Relaxed crystal structures

MgIn2GeO6 (R3), relaxed in r2SCAN:
{"group": "R3", "cell": {"a": 5.249, "c": 13.833}, "sites": [["Mg", "3a", 0, 0, 0.006], ["In", "3a", 0, 0, 0.2236], ["In", "3a", 0, 0, 0.7268], ["Ge", "3a", 0, 0, 0.5139], ["O", "9b", 0.0283, 0.7294, 0.6045], ["O", "9b", 0.0502, 0.3356, 0.111]]}

MgIn2SnO6 (R3), relaxed in r2SCAN:
{"group": "R3", "cell": {"a": 5.381, "c": 14.292}, "sites": [["Mg", "3a", 0, 0, 0.006], ["In", "3a", 0, 0, 0.2207], ["In", "3a", 0, 0, 0.7208], ["Sn", "3a", 0, 0, 0.5098], ["O", "9b", 0.0175, 0.7134, 0.608], ["O", "9b", 0.0226, 0.3116, 0.1091]]}
